Relaxed structures from a DFT study of CHCHC adsorbed on Ni-terminated δ-Ni2Si(100) (axes b < a < c)

They can include metastable forms and reference structures, such as a clean host or a free molecule. Learned potentials proposed many of the starting structures, and made any amorphous part.

A slab (C3H2Ni48Si24), relaxed in rev-vdW-DF2 with the first 32 atoms held:
77
Lattice="10.2355 0 0 -0.551 10.2207 0 0 0 22.5" pbc="T T F"
Ni 0.311 1.679 6
Ni 7.85 4.234 6
Ni 5.154 6.789 6
Ni 2.457 9.344 6
Ni 4.737 0.949 6.646
Ni 2.041 3.504 6.646
Ni 9.58 6.059 6.646
Ni 6.883 8.614 6.646
Si 9.008 0.055 6.872
Si 6.311 2.61 6.872
Si 3.615 5.165 6.872
Si 0.918 7.72 6.872
Si 2.542 1.332 7.232
Si -0.155 3.887 7.232
Si 7.384 6.443 7.232
Si 4.687 8.998 7.232
Ni 8.507 2.226 7.459
Ni 5.81 4.782 7.459
Ni 3.114 7.337 7.459
Ni 0.417 9.892 7.459
Ni 6.777 0.401 8.104
Ni 4.081 2.956 8.104
Ni 1.384 5.511 8.104
Ni 8.923 8.067 8.104
Ni 0.762 2.154 8.508
Ni 8.3 4.709 8.508
Ni 5.604 7.264 8.508
Ni 2.907 9.819 8.508
Ni 9.268 0.329 9.154
Ni 6.571 2.884 9.154
Ni 3.874 5.439 9.154
Ni 1.178 7.994 9.154
Si 4.999 1.214 9.345
Si 2.296 3.776 9.34
Si 9.842 6.335 9.357
Si 7.137 8.895 9.351
Si 8.738 2.467 9.776
Si 6.029 5.032 9.78
Si 3.334 7.572 9.776
Si 0.656 10.126 9.789
Ni 2.78 1.576 9.928
Ni 0.069 4.13 9.937
Ni 7.617 6.698 9.909
Ni 4.925 9.244 9.971
Ni 4.501 3.402 10.535
Ni 1.785 5.925 10.524
Ni 9.335 8.528 10.544
Ni 7.227 0.835 10.563
Ni 7.861 4.274 11.029
Ni 5.175 6.843 11.048
Ni 0.353 1.698 11.054
Ni 2.528 9.38 11.063
Ni 4.745 0.917 11.574
Ni 2.02 3.465 11.57
Ni 9.539 6.04 11.591
Ni 6.841 8.562 11.616
Si 9.018 0.052 12.221
Si 2.539 1.301 12.249
Ni 8.482 2.233 12.212
Si 6.24 2.598 12.151
Ni 5.749 4.776 12.231
Si 7.358 6.373 12.213
Ni 3.029 7.258 12.18
Ni 0.428 9.831 12.234
Si -0.167 3.862 12.26
Si 3.52 5.07 12.288
Si 0.815 7.612 12.287
Si 4.604 8.907 12.331
Ni 6.742 0.484 12.949
Ni 4.044 2.909 12.896
Ni 1.335 5.443 12.911
Ni 8.824 8.024 12.944
C 7.399 9.169 13.459
C 5.056 9.39 14.097
C 6.418 9.37 14.482
H 4.3 9.705 14.824
H 6.725 9.618 15.505

A slab (C3H2Ni48Si24), relaxed in rev-vdW-DF2 with the first 32 atoms held:
77
Lattice="10.2355 0 0 -0.551 10.2207 0 0 0 22.5" pbc="T T F"
Ni 0.311 1.679 6
Ni 7.85 4.234 6
Ni 5.154 6.789 6
Ni 2.457 9.344 6
Ni 4.737 0.949 6.646
Ni 2.041 3.504 6.646
Ni 9.58 6.059 6.646
Ni 6.883 8.614 6.646
Si 9.008 0.055 6.872
Si 6.311 2.61 6.872
Si 3.615 5.165 6.872
Si 0.918 7.72 6.872
Si 2.542 1.332 7.232
Si -0.155 3.887 7.232
Si 7.384 6.443 7.232
Si 4.687 8.998 7.232
Ni 8.507 2.226 7.459
Ni 5.81 4.782 7.459
Ni 3.114 7.337 7.459
Ni 0.417 9.892 7.459
Ni 6.777 0.401 8.104
Ni 4.081 2.956 8.104
Ni 1.384 5.511 8.104
Ni 8.923 8.067 8.104
Ni 0.762 2.154 8.508
Ni 8.3 4.709 8.508
Ni 5.604 7.264 8.508
Ni 2.907 9.819 8.508
Ni 9.268 0.329 9.154
Ni 6.571 2.884 9.154
Ni 3.874 5.439 9.154
Ni 1.178 7.994 9.154
Si 4.993 1.219 9.343
Si 2.287 3.772 9.309
Si 7.149 8.886 9.347
Si 9.839 6.326 9.387
Si 8.735 2.458 9.782
Si 6.052 5.018 9.785
Si 3.34 7.594 9.777
Si 0.642 10.121 9.778
Ni 2.78 1.592 9.943
Ni 7.618 6.684 9.923
Ni 4.929 9.244 9.911
Ni 0.082 4.129 9.969
Ni 7.171 0.834 10.533
Ni 1.79 5.97 10.533
Ni 9.331 8.466 10.532
Ni 4.498 3.405 10.562
Ni 0.365 1.705 11.021
Ni 7.904 4.275 11.047
Ni 5.208 6.838 11.031
Ni 2.519 9.441 11.04
Ni 4.716 0.984 11.583
Ni 2.071 3.48 11.58
Ni 9.612 5.973 11.647
Ni 6.866 8.597 11.576
Si 3.668 5.2 11.995
Ni 8.454 2.159 12.183
Ni 5.834 4.754 12.239
Ni 3.093 7.378 12.19
Si 4.679 9.023 12.238
Ni 0.367 9.816 12.163
Si 2.495 1.246 12.281
Si 6.248 2.546 12.292
Si 10.022 3.779 12.313
Si 7.4 6.427 12.253
Si 0.85 7.637 12.306
Si 8.394 10.194 12.297
Ni 6.743 0.369 12.906
Ni 1.576 5.507 12.923
Ni 8.889 8.019 12.902
Ni 4.063 2.999 12.993
C 1.239 3.727 13.432
C 2.736 1.875 14.057
C 1.918 2.97 14.411
H 3.167 1.252 14.849
H 1.781 3.224 15.472

A slab (C3H2Ni48Si24), relaxed in rev-vdW-DF2 with the first 32 atoms held:
77
Lattice="10.2355 0 0 -0.551 10.2207 0 0 0 22.5" pbc="T T F"
Ni 0.311 1.679 6
Ni 7.85 4.234 6
Ni 5.154 6.789 6
Ni 2.457 9.344 6
Ni 4.737 0.949 6.646
Ni 2.041 3.504 6.646
Ni 9.58 6.059 6.646
Ni 6.883 8.614 6.646
Si 9.008 0.055 6.872
Si 6.311 2.61 6.872
Si 3.615 5.165 6.872
Si 0.918 7.72 6.872
Si 2.542 1.332 7.232
Si -0.155 3.887 7.232
Si 7.384 6.443 7.232
Si 4.687 8.998 7.232
Ni 8.507 2.226 7.459
Ni 5.81 4.782 7.459
Ni 3.114 7.337 7.459
Ni 0.417 9.892 7.459
Ni 6.777 0.401 8.104
Ni 4.081 2.956 8.104
Ni 1.384 5.511 8.104
Ni 8.923 8.067 8.104
Ni 0.762 2.154 8.508
Ni 8.3 4.709 8.508
Ni 5.604 7.264 8.508
Ni 2.907 9.819 8.508
Ni 9.268 0.329 9.154
Ni 6.571 2.884 9.154
Ni 3.874 5.439 9.154
Ni 1.178 7.994 9.154
Si 4.999 1.218 9.312
Si 9.841 6.335 9.331
Si 7.143 8.894 9.345
Si 2.295 3.773 9.372
Si 8.74 2.479 9.779
Si 6.029 5.052 9.775
Si 3.358 7.583 9.765
Si 0.658 10.12 9.787
Ni 2.782 1.571 9.921
Ni 0.078 4.144 9.933
Ni 7.618 6.7 9.922
Ni 4.925 9.248 9.959
Ni 7.209 0.856 10.521
Ni 4.5 3.427 10.536
Ni 9.342 8.515 10.539
Ni 1.861 5.98 10.571
Ni 0.326 1.664 11.016
Ni 7.821 4.279 11.053
Ni 5.21 6.935 11.102
Ni 2.516 9.33 11.052
Ni 4.754 0.966 11.546
Ni 9.546 6.04 11.547
Ni 1.932 3.357 11.605
Ni 6.924 8.663 11.591
Ni 8.5 2.213 12.202
Si 6.269 2.609 12.232
Si 3.397 4.908 12.184
Si 0.824 7.628 12.238
Ni 0.415 9.841 12.223
Si 9 0.01 12.338
Si 2.576 1.235 12.26
Si 10.002 3.877 12.257
Ni 5.76 4.823 12.26
Si 7.415 6.472 12.259
Si 4.766 9.129 12.305
Ni 3.038 7.247 12.372
Ni 6.833 0.499 12.894
Ni 4.052 2.864 12.911
Ni 1.264 5.417 12.898
C 4.68 6.227 12.878
Ni 8.917 8.039 12.932
C 4.068 8.368 13.849
C 4.287 6.995 14.028
H 3.557 8.952 14.622
H 4.015 6.484 14.959

A slab (C3H2Ni48Si24), relaxed in rev-vdW-DF2 with the first 32 atoms held:
77
Lattice="10.2355 0 0 -0.551 10.2207 0 0 0 22.5" pbc="T T F"
Ni 0.311 1.679 6
Ni 7.85 4.234 6
Ni 5.154 6.789 6
Ni 2.457 9.344 6
Ni 4.737 0.949 6.646
Ni 2.041 3.504 6.646
Ni 9.58 6.059 6.646
Ni 6.883 8.614 6.646
Si 9.008 0.055 6.872
Si 6.311 2.61 6.872
Si 3.615 5.165 6.872
Si 0.918 7.72 6.872
Si 2.542 1.332 7.232
Si -0.155 3.887 7.232
Si 7.384 6.443 7.232
Si 4.687 8.998 7.232
Ni 8.507 2.226 7.459
Ni 5.81 4.782 7.459
Ni 3.114 7.337 7.459
Ni 0.417 9.892 7.459
Ni 6.777 0.401 8.104
Ni 4.081 2.956 8.104
Ni 1.384 5.511 8.104
Ni 8.923 8.067 8.104
Ni 0.762 2.154 8.508
Ni 8.3 4.709 8.508
Ni 5.604 7.264 8.508
Ni 2.907 9.819 8.508
Ni 9.268 0.329 9.154
Ni 6.571 2.884 9.154
Ni 3.874 5.439 9.154
Ni 1.178 7.994 9.154
Si 4.986 1.207 9.314
Si 7.15 8.87 9.32
Si 2.283 3.78 9.37
Si 9.841 6.328 9.359
Si 8.755 2.483 9.738
Si 6.048 5.047 9.764
Si 3.342 7.589 9.779
Si 0.651 10.148 9.801
Ni 2.782 1.578 9.95
Ni 7.632 6.684 9.945
Ni 4.942 9.252 9.91
Ni 0.085 4.133 9.971
Ni 1.788 5.972 10.539
Ni 9.377 8.501 10.535
Ni 7.273 0.832 10.555
Ni 4.441 3.478 10.553
Ni 7.891 4.248 11.038
Ni 5.2 6.837 10.998
Ni 2.541 9.408 11.05
Ni 0.205 1.71 11.119
Ni 6.892 8.584 11.546
Ni 4.8 0.926 11.558
Ni 2.017 3.404 11.632
Ni 9.546 6.025 11.597
Si 6.297 2.718 11.692
Si 8.988 0.002 12.195
Si 3.48 5.086 12.168
Ni 3.095 7.307 12.211
Si 4.713 8.942 12.243
Ni 0.447 9.86 12.219
Si 2.607 1.301 12.289
Si 10.017 3.829 12.3
Si 7.379 6.44 12.301
Si 0.851 7.633 12.287
Ni 5.728 4.884 12.395
Ni 8.35 2.198 12.558
Ni 1.324 5.444 12.891
Ni 8.902 8.054 12.894
Ni 6.801 0.264 12.978
Ni 4.198 2.961 12.992
C 6.556 2.006 13.502
C 5.426 4.117 14.137
C 5.852 2.817 14.461
H 5.007 4.746 14.934
H 5.685 2.411 15.469

A slab (C3H2Ni48Si24), relaxed in rev-vdW-DF2 with the first 32 atoms held:
77
Lattice="10.2355 0 0 -0.551 10.2207 0 0 0 22.5" pbc="T T F"
Ni 0.311 1.679 6
Ni 7.85 4.234 6
Ni 5.154 6.789 6
Ni 2.457 9.344 6
Ni 4.737 0.949 6.646
Ni 2.041 3.504 6.646
Ni 9.58 6.059 6.646
Ni 6.883 8.614 6.646
Si 9.008 0.055 6.872
Si 6.311 2.61 6.872
Si 3.615 5.165 6.872
Si 0.918 7.72 6.872
Si 2.542 1.332 7.232
Si -0.155 3.887 7.232
Si 7.384 6.443 7.232
Si 4.687 8.998 7.232
Ni 8.507 2.226 7.459
Ni 5.81 4.782 7.459
Ni 3.114 7.337 7.459
Ni 0.417 9.892 7.459
Ni 6.777 0.401 8.104
Ni 4.081 2.956 8.104
Ni 1.384 5.511 8.104
Ni 8.923 8.067 8.104
Ni 0.762 2.154 8.508
Ni 8.3 4.709 8.508
Ni 5.604 7.264 8.508
Ni 2.907 9.819 8.508
Ni 9.268 0.329 9.154
Ni 6.571 2.884 9.154
Ni 3.874 5.439 9.154
Ni 1.178 7.994 9.154
Si 2.289 3.779 9.326
Si 9.836 6.332 9.342
Si 7.148 8.874 9.333
Si 5.002 1.219 9.405
Si 6.051 5.048 9.748
Si 8.753 2.471 9.771
Si 3.341 7.591 9.781
Si 0.66 10.134 9.781
Ni 2.8 1.59 9.935
Ni 0.082 4.137 9.945
Ni 7.627 6.684 9.942
Ni 4.929 9.248 9.926
Ni 7.223 0.818 10.55
Ni 1.786 5.983 10.53
Ni 9.367 8.511 10.539
Ni 4.503 3.466 10.563
Ni 0.375 1.702 11.029
Ni 5.179 6.777 11.031
Ni 2.512 9.413 11.05
Ni 7.87 4.297 11.05
Ni 2.009 3.485 11.565
Ni 9.564 6.043 11.576
Ni 6.872 8.542 11.557
Ni 4.726 0.929 11.694
Si 6.355 2.718 11.787
Si 3.503 5.139 12.136
Ni 8.531 2.171 12.19
Ni 3.071 7.335 12.226
Si 4.697 8.916 12.232
Ni 0.405 9.865 12.24
Si 8.396 10.16 12.218
Si 2.502 1.345 12.255
Si -0.182 3.889 12.281
Si 7.378 6.397 12.295
Si 0.841 7.652 12.283
Ni 5.726 4.832 12.498
Ni 6.735 0.253 12.945
Ni 1.344 5.482 12.902
Ni 8.89 8.016 12.91
Ni 3.988 3.005 12.979
C 5.822 1.807 13.355
C 5.295 4.029 14.204
C 5.421 2.647 14.454
H 4.981 4.685 15.027
H 5.199 2.215 15.438
